Relaxed structures: P4/mmm TiAlN2(001) [rock salt (100)] on Pm-3m KZnF3(110)

8 cells of TiAlN2(001) on 3 of KZnF3(110), with [100] along [1-10]; the film is strained by +3.5% and −2.4% in the plane and −0.2% along its normal. The learned potential PET-MAD placed the film on the substrate, for up to three pairs of terminations. DFT then relaxed up to 6 Å on each side of the interface, with the rest of the substrate held and the rest of the film rigid, and the same atoms of each slab alone.

The interface (24 Al, 63 F, 21 K, 48 N, 24 Ti and 21 Zn atoms), relaxed in r2SCAN+rVV10:
201
Lattice="0 5.7055 0 -12.1032 0 0 0 0 46.08" pbc="T T F"
F -10.085 4.292 7.137
F -6.051 4.292 7.137
F -2.017 4.292 7.137
K -8.07 5.515 8.213
K -4.035 5.515 8.213
K -0.001 5.515 8.213
F -8.071 2.564 8.295
F -4.037 2.564 8.295
F -0.003 2.564 8.295
Zn -10.088 2.871 8.353
Zn -6.054 2.871 8.353
Zn -2.019 2.871 8.353
F -10.086 1.279 9.547
F -6.052 1.279 9.547
F -2.017 1.279 9.547
F -10.089 4.135 9.896
F -6.055 4.135 9.896
F -2.02 4.135 9.896
F -8.068 0.022 11.143
F -4.034 0.022 11.143
F 0 0.022 11.143
Zn -10.086 5.703 11.138
Zn -6.052 5.703 11.138
Zn -2.018 5.703 11.138
K -8.069 2.811 11.169
K -4.035 2.811 11.169
K 0 2.811 11.169
F -10.086 1.426 12.574
F -6.052 1.426 12.574
F -2.017 1.426 12.574
F -10.086 4.279 12.574
F -6.052 4.279 12.574
F -2.017 4.279 12.574
K -8.069 0 14
K -4.034 0 14
K 0 0 14
Zn -10.086 2.853 14
F -8.069 2.853 14
Zn -6.052 2.853 14
F -4.034 2.853 14
Zn -2.017 2.853 14
F 0 2.853 14
F -10.086 1.426 15.426
F -6.052 1.426 15.426
F -2.017 1.426 15.426
F -10.086 4.279 15.426
F -6.052 4.279 15.426
F -2.017 4.279 15.426
Zn -10.086 0 16.853
F -8.069 0 16.853
Zn -6.052 0 16.853
F -4.034 0 16.853
Zn -2.017 0 16.853
F 0 0 16.853
K -8.069 2.853 16.853
K -4.034 2.853 16.853
K 0 2.853 16.853
F -10.086 1.426 18.279
F -6.052 1.426 18.279
F -2.017 1.426 18.279
F -10.086 4.279 18.279
F -6.052 4.279 18.279
F -2.017 4.279 18.279
K -8.069 0 19.706
K -4.034 0 19.706
K 0 0 19.706
Zn -10.086 2.853 19.706
F -8.069 2.853 19.706
Zn -6.052 2.853 19.706
F -4.034 2.853 19.706
Zn -2.017 2.853 19.706
F 0 2.853 19.706
F -10.086 1.426 21.132
F -6.052 1.426 21.132
F -2.017 1.426 21.132
F -10.086 4.279 21.132
F -6.052 4.279 21.132
F -2.017 4.279 21.132
K -12.082 2.822 22.52
K -4.053 2.822 22.52
F -12.081 5.695 22.532
F -8.067 5.678 22.547
F -4.053 5.696 22.532
Zn -2.015 5.68 22.51
K -8.067 2.818 22.559
Zn -10.071 5.679 22.576
Zn -6.063 5.68 22.576
F -2.015 4.186 23.884
F -2.013 1.32 23.968
F -10.051 4.176 23.974
F -6.081 4.177 23.976
F -9.993 1.294 24.121
F -6.139 1.295 24.122
K -3.909 5.662 25.223
K -0.116 5.661 25.224
F -3.981 2.572 25.275
F -0.047 2.573 25.276
Zn -2.014 2.81 25.354
K -8.067 5.601 25.399
Zn -10.121 2.818 25.482
Zn -6.009 2.819 25.482
F -8.064 2.835 25.648
F -2.01 4.358 26.616
F -10.764 4.32 26.668
F -5.357 4.318 26.669
Al -11.049 4.283 28.448
Al -5.067 4.283 28.448
Al -2.007 4.286 28.432
N -9.517 0.018 28.626
N -6.6 0.017 28.626
N -3.549 0.027 28.574
N -0.466 0.027 28.574
N -9.539 2.838 28.626
N -6.578 2.838 28.626
N -3.533 2.848 28.591
N -0.481 2.849 28.591
Al -11.091 1.434 28.699
Al -8.058 1.431 28.744
Al -5.026 1.433 28.7
Al -2.006 1.439 28.689
Al -8.059 4.273 28.747
N -11.092 1.427 30.727
N -5.025 1.427 30.728
N -2.007 1.427 30.711
Ti -9.6 2.866 30.731
Ti -6.517 2.866 30.732
Ti -3.522 2.887 30.685
Ti -0.492 2.887 30.685
N -11.086 4.281 30.741
N -5.031 4.281 30.741
N -2.007 4.284 30.719
Ti -9.592 5.69 30.726
Ti -6.524 5.69 30.726
Ti -3.526 5.677 30.684
Ti -0.488 5.677 30.684
N -8.058 1.427 30.774
N -8.058 4.277 30.761
N -3.516 0.002 32.807
N -0.498 0.002 32.807
Al -11.098 1.425 32.803
Al -8.058 1.425 32.799
Al -5.019 1.425 32.803
Al -2.007 1.426 32.781
N -9.578 2.851 32.821
N -6.539 2.851 32.821
N -3.516 2.85 32.809
N -0.497 2.85 32.809
Al -11.094 4.279 32.816
Al -8.058 4.278 32.811
Al -5.023 4.279 32.816
Al -2.007 4.279 32.802
N -9.578 5.705 32.82
N -6.539 5.705 32.821
Ti -9.571 0 34.897
Ti -6.545 0 34.897
Ti -3.52 0 34.897
Ti -0.494 0 34.897
N -11.084 1.426 34.897
N -8.058 1.426 34.897
N -5.032 1.426 34.897
N -2.007 1.426 34.897
Ti -9.571 2.852 34.897
Ti -6.545 2.852 34.897
Ti -3.52 2.852 34.897
Ti -0.494 2.852 34.897
N -11.084 4.279 34.897
N -8.058 4.279 34.897
N -5.032 4.279 34.897
N -2.007 4.279 34.897
N -9.573 0 36.967
N -6.547 0 36.967
N -3.521 0 36.967
N -0.496 0 36.967
Al -11.083 1.426 36.968
Al -8.057 1.426 36.968
Al -5.031 1.426 36.968
Al -2.005 1.426 36.968
N -9.573 2.853 36.967
N -6.547 2.853 36.967
N -3.521 2.853 36.967
N -0.496 2.853 36.967
Al -11.083 4.279 36.968
Al -8.057 4.279 36.968
Al -5.031 4.279 36.968
Al -2.005 4.279 36.968
N -11.089 1.425 39.01
N -8.063 1.425 39.01
N -5.037 1.425 39.01
N -2.012 1.425 39.01
Ti -9.577 2.85 38.966
Ti -6.551 2.85 38.966
Ti -3.525 2.85 38.966
Ti -0.499 2.85 38.966
N -11.089 4.278 39.01
N -8.063 4.278 39.01
N -5.037 4.278 39.01
N -2.012 4.278 39.01
Ti -9.577 5.703 38.966
Ti -6.551 5.703 38.966
Ti -3.525 5.703 38.966
Ti -0.499 5.703 38.966

The strained slab of P4/mmm TiAlN2(001) [rock salt (100)] alone (24 Al, 48 N and 24 Ti atoms), relaxed in r2SCAN+rVV10:
96
Lattice="0 5.7055 0 -12.1032 0 0 0 0 24" pbc="T T F"
N -9.567 2.8 6.762
N -6.542 2.8 6.762
N -3.516 2.8 6.762
N -0.49 2.8 6.762
N -9.567 5.653 6.762
N -6.542 5.653 6.762
N -3.516 5.653 6.762
N -0.49 5.653 6.762
Al -11.08 1.374 6.872
Al -8.054 1.374 6.872
Al -5.028 1.374 6.872
Al -2.002 1.374 6.872
Al -11.08 4.227 6.872
Al -8.054 4.227 6.872
Al -5.028 4.227 6.872
Al -2.002 4.227 6.872
N -11.08 1.374 8.912
N -8.054 1.374 8.912
N -5.028 1.374 8.912
N -2.003 1.374 8.912
Ti -9.567 2.8 8.914
Ti -6.541 2.8 8.914
Ti -3.515 2.8 8.914
Ti -0.49 2.8 8.914
N -11.08 4.227 8.912
N -8.054 4.227 8.912
N -5.028 4.227 8.912
N -2.003 4.227 8.912
Ti -9.567 5.653 8.914
Ti -6.541 5.653 8.914
Ti -3.515 5.653 8.914
Ti -0.49 5.653 8.914
Al -11.08 1.374 11.002
Al -8.054 1.374 11.002
Al -5.028 1.374 11.002
Al -2.002 1.374 11.002
N -9.567 2.8 11.005
N -6.541 2.8 11.005
N -3.515 2.8 11.005
N -0.489 2.8 11.005
Al -11.08 4.227 11.002
Al -8.054 4.227 11.002
Al -5.028 4.227 11.002
Al -2.002 4.227 11.002
N -9.567 5.653 11.005
N -6.541 5.653 11.005
N -3.515 5.653 11.005
N -0.489 5.653 11.005
N -11.08 1.374 13.089
N -8.054 1.374 13.089
N -5.028 1.374 13.089
N -2.002 1.374 13.089
Ti -9.567 2.8 13.089
Ti -6.541 2.8 13.089
Ti -3.515 2.8 13.089
Ti -0.489 2.8 13.089
N -11.08 4.226 13.089
N -8.054 4.226 13.089
N -5.028 4.226 13.089
N -2.002 4.226 13.089
Ti -9.567 5.653 13.089
Ti -6.541 5.653 13.089
Ti -3.515 5.653 13.089
Ti -0.489 5.653 13.089
Al -11.078 1.374 15.16
Al -8.053 1.374 15.16
Al -5.027 1.374 15.16
Al -2.001 1.374 15.16
N -9.569 2.801 15.159
N -6.543 2.801 15.159
N -3.517 2.801 15.159
N -0.491 2.801 15.159
Al -11.078 4.226 15.16
Al -8.053 4.226 15.16
Al -5.027 4.226 15.16
Al -2.001 4.226 15.16
N -9.569 5.653 15.159
N -6.543 5.653 15.159
N -3.517 5.653 15.159
N -0.491 5.653 15.159
N -11.085 1.373 17.202
N -8.059 1.373 17.202
N -5.033 1.373 17.202
N -2.007 1.373 17.202
Ti -9.572 2.798 17.157
Ti -6.546 2.798 17.157
Ti -3.521 2.798 17.157
Ti -0.495 2.798 17.157
N -11.085 4.225 17.202
N -8.059 4.225 17.202
N -5.033 4.225 17.202
N -2.007 4.225 17.202
Ti -9.572 5.651 17.157
Ti -6.546 5.651 17.157
Ti -3.521 5.651 17.157
Ti -0.495 5.651 17.157

The interface (24 Al, 63 F, 21 K, 48 N, 24 Ti and 21 Zn atoms), relaxed in r2SCAN+rVV10:
201
Lattice="0 5.7055 0 -12.1032 0 0 0 0 46.08" pbc="T T F"
F -10.085 4.292 7.029
F -6.051 4.292 7.029
F -2.017 4.292 7.029
K -8.07 5.515 8.106
K -4.035 5.515 8.106
K -0.001 5.515 8.106
F -8.071 2.564 8.188
F -4.037 2.564 8.188
F -0.003 2.564 8.188
Zn -10.088 2.871 8.246
Zn -6.054 2.871 8.246
Zn -2.019 2.871 8.246
F -10.086 1.279 9.44
F -6.052 1.279 9.44
F -2.017 1.279 9.44
F -10.089 4.135 9.788
F -6.055 4.135 9.788
F -2.02 4.135 9.788
F -8.068 0.022 11.035
F -4.034 0.022 11.035
F 0 0.022 11.035
Zn -10.086 5.703 11.031
Zn -6.052 5.703 11.031
Zn -2.018 5.703 11.031
K -8.069 2.811 11.061
K -4.035 2.811 11.061
K 0 2.811 11.061
F -10.086 1.426 12.466
F -6.052 1.426 12.466
F -2.017 1.426 12.466
F -10.086 4.279 12.466
F -6.052 4.279 12.466
F -2.017 4.279 12.466
K -8.069 0 13.893
K -4.034 0 13.893
K 0 0 13.893
Zn -10.086 2.853 13.893
F -8.069 2.853 13.893
Zn -6.052 2.853 13.893
F -4.034 2.853 13.893
Zn -2.017 2.853 13.893
F 0 2.853 13.893
F -10.086 1.426 15.319
F -6.052 1.426 15.319
F -2.017 1.426 15.319
F -10.086 4.279 15.319
F -6.052 4.279 15.319
F -2.017 4.279 15.319
Zn -10.086 0 16.745
F -8.069 0 16.745
Zn -6.052 0 16.745
F -4.034 0 16.745
Zn -2.017 0 16.745
F 0 0 16.745
K -8.069 2.853 16.745
K -4.034 2.853 16.745
K 0 2.853 16.745
F -10.086 1.426 18.172
F -6.052 1.426 18.172
F -2.017 1.426 18.172
F -10.086 4.279 18.172
F -6.052 4.279 18.172
F -2.017 4.279 18.172
K -8.069 0 19.598
K -4.034 0 19.598
K 0 0 19.598
Zn -10.086 2.853 19.598
F -8.069 2.853 19.598
Zn -6.052 2.853 19.598
F -4.034 2.853 19.598
Zn -2.017 2.853 19.598
F 0 2.853 19.598
F -10.086 1.426 21.024
F -6.052 1.426 21.024
F -2.017 1.426 21.024
F -10.086 4.279 21.024
F -6.052 4.279 21.024
F -2.017 4.279 21.024
F -0.011 0.062 22.376
K -8.182 2.837 22.434
K -3.975 2.831 22.399
K -0.014 2.86 22.394
F -4.144 5.688 22.429
Zn -2.049 5.705 22.446
Zn -10.098 0.006 22.478
F -8.03 0.011 22.453
Zn -6.089 5.694 22.467
F -2.161 4.233 23.714
F -10.008 4.261 23.774
F -2.194 1.376 23.908
F -9.975 1.369 24.005
F -6.103 1.316 24.064
F -6.217 4.061 24.058
F -0.101 2.761 24.894
K -0.11 5.305 24.929
K -3.877 5.527 25.092
K -8.294 5.49 25.227
Zn -6.103 2.713 25.491
Zn -10.623 2.113 25.901
Zn -1.72 2.173 25.871
F -7.685 2.071 26.504
F -4.946 1.591 26.596
F -5.346 4.229 26.615
F -10.571 4.462 26.615
F -1.934 4.509 26.572
Ti -10.924 1.587 28.49
Ti -1.872 1.598 28.481
Ti -10.914 4.437 28.482
Ti -1.866 4.441 28.457
Ti -7.905 1.639 28.584
Ti -4.888 1.593 28.575
Ti -4.918 4.432 28.586
N -9.406 0.186 28.709
N -6.424 0.177 28.706
N -3.38 0.169 28.68
N -0.338 0.172 28.662
N -3.38 3.024 28.706
N -0.338 3.028 28.687
N -9.411 3.037 28.755
N -6.414 3.027 28.783
Ti -7.918 4.462 28.795
Al -0.355 0.175 30.642
Al -0.355 3.029 30.65
Al -9.477 0.201 30.695
Al -6.379 0.196 30.704
Al -3.345 0.172 30.659
N -10.948 1.604 30.723
N -7.918 1.603 30.715
N -4.879 1.593 30.709
N -1.856 1.6 30.711
Al -9.484 3.016 30.709
Al -6.373 3.011 30.727
Al -3.342 3.027 30.669
N -10.946 4.463 30.704
N -7.916 4.473 30.749
N -4.885 4.46 30.707
N -1.859 4.458 30.693
N -9.436 0.181 32.808
N -6.398 0.179 32.806
N -3.37 0.177 32.803
N -0.354 0.178 32.808
Ti -10.952 1.604 32.794
Ti -7.917 1.603 32.778
Ti -4.879 1.599 32.783
Ti -1.86 1.604 32.786
N -9.435 3.031 32.803
N -6.398 3.029 32.801
N -3.371 3.031 32.798
N -0.354 3.032 32.805
Ti -10.952 4.462 32.787
Ti -7.918 4.463 32.785
Ti -4.88 4.459 32.777
Ti -1.861 4.459 32.783
Al -9.428 0.178 34.878
Al -6.402 0.178 34.878
Al -3.376 0.178 34.878
Al -0.35 0.178 34.878
N -10.941 1.605 34.878
N -7.915 1.605 34.878
N -4.889 1.605 34.878
N -1.863 1.605 34.878
Al -9.428 3.031 34.878
Al -6.402 3.031 34.878
Al -3.376 3.031 34.878
Al -0.35 3.031 34.878
N -10.941 4.457 34.878
N -7.915 4.457 34.878
N -4.889 4.457 34.878
N -1.863 4.457 34.878
N -9.429 0.178 36.946
N -6.403 0.178 36.946
N -3.377 0.178 36.946
N -0.351 0.178 36.946
N -9.429 3.031 36.946
N -6.403 3.031 36.946
N -3.377 3.031 36.946
N -0.351 3.031 36.946
Ti -10.941 1.605 36.953
Ti -7.916 1.605 36.953
Ti -4.89 1.605 36.953
Ti -1.864 1.605 36.953
Ti -10.941 4.458 36.953
Ti -7.916 4.458 36.953
Ti -4.89 4.458 36.953
Ti -1.864 4.458 36.953
Al -9.427 0.18 39.012
Al -6.401 0.18 39.012
Al -3.376 0.18 39.012
Al -0.35 0.18 39.012
Al -9.427 3.033 39.012
Al -6.401 3.033 39.012
Al -3.376 3.033 39.012
Al -0.35 3.033 39.012
N -10.946 1.605 39.099
N -7.92 1.605 39.099
N -4.894 1.605 39.099
N -1.869 1.605 39.099
N -10.946 4.458 39.099
N -7.92 4.458 39.099
N -4.894 4.458 39.099
N -1.869 4.458 39.099

The strained slab of P4/mmm TiAlN2(001) [rock salt (100)] alone (24 Al, 48 N and 24 Ti atoms), relaxed in r2SCAN+rVV10:
96
Lattice="0 5.7055 0 -12.1032 0 0 0 0 24" pbc="T T F"
N -9.575 0.024 6.765
N -6.549 0.024 6.765
N -3.523 0.024 6.765
N -0.498 0.024 6.765
Ti -11.088 1.45 6.807
Ti -8.062 1.451 6.807
Ti -5.036 1.45 6.807
Ti -2.011 1.451 6.807
N -9.575 2.877 6.765
N -6.549 2.877 6.765
N -3.523 2.877 6.765
N -0.498 2.877 6.765
Ti -11.088 4.303 6.807
Ti -8.062 4.303 6.807
Ti -5.037 4.303 6.807
Ti -2.011 4.303 6.807
Al -9.575 0.024 8.827
Al -6.549 0.024 8.827
Al -3.523 0.024 8.827
Al -0.497 0.024 8.827
N -11.088 1.451 8.817
N -8.062 1.451 8.817
N -5.036 1.451 8.817
N -2.01 1.451 8.817
Al -9.575 2.877 8.827
Al -6.549 2.877 8.827
Al -3.523 2.877 8.827
Al -0.497 2.877 8.827
N -11.088 4.303 8.817
N -8.062 4.304 8.817
N -5.036 4.303 8.817
N -2.01 4.303 8.817
N -9.574 0.024 10.898
N -6.549 0.024 10.898
N -3.523 0.024 10.898
N -0.497 0.024 10.898
Ti -11.087 1.451 10.906
Ti -8.061 1.451 10.906
Ti -5.036 1.451 10.906
Ti -2.01 1.451 10.906
N -9.574 2.877 10.898
N -6.549 2.877 10.898
N -3.523 2.877 10.898
N -0.497 2.877 10.898
Ti -11.087 4.303 10.906
Ti -8.062 4.303 10.906
Ti -5.036 4.303 10.906
Ti -2.01 4.303 10.906
Al -9.574 0.024 12.983
Al -6.548 0.024 12.983
Al -3.522 0.024 12.983
Al -0.496 0.024 12.983
N -11.087 1.45 12.983
N -8.061 1.45 12.983
N -5.035 1.45 12.983
N -2.009 1.45 12.983
Al -9.574 2.877 12.983
Al -6.548 2.877 12.983
Al -3.522 2.877 12.983
Al -0.496 2.877 12.983
N -11.087 4.303 12.983
N -8.061 4.303 12.983
N -5.035 4.303 12.983
N -2.009 4.303 12.983
N -9.575 0.024 15.051
N -6.549 0.024 15.051
N -3.523 0.024 15.051
N -0.497 0.024 15.051
Ti -11.087 1.45 15.058
Ti -8.062 1.45 15.058
Ti -5.036 1.45 15.058
Ti -2.01 1.45 15.058
N -9.575 2.877 15.051
N -6.549 2.877 15.051
N -3.523 2.877 15.051
N -0.497 2.877 15.051
Ti -11.087 4.303 15.058
Ti -8.062 4.303 15.058
Ti -5.036 4.303 15.058
Ti -2.01 4.303 15.058
Al -9.573 0.026 17.118
Al -6.547 0.026 17.118
Al -3.521 0.026 17.118
Al -0.496 0.026 17.118
Al -9.573 2.878 17.118
Al -6.547 2.878 17.118
Al -3.521 2.878 17.118
Al -0.496 2.878 17.118
N -11.092 1.451 17.205
N -8.066 1.451 17.205
N -5.04 1.451 17.205
N -2.014 1.451 17.205
N -11.092 4.304 17.205
N -8.066 4.304 17.205
N -5.04 4.304 17.205
N -2.014 4.304 17.205
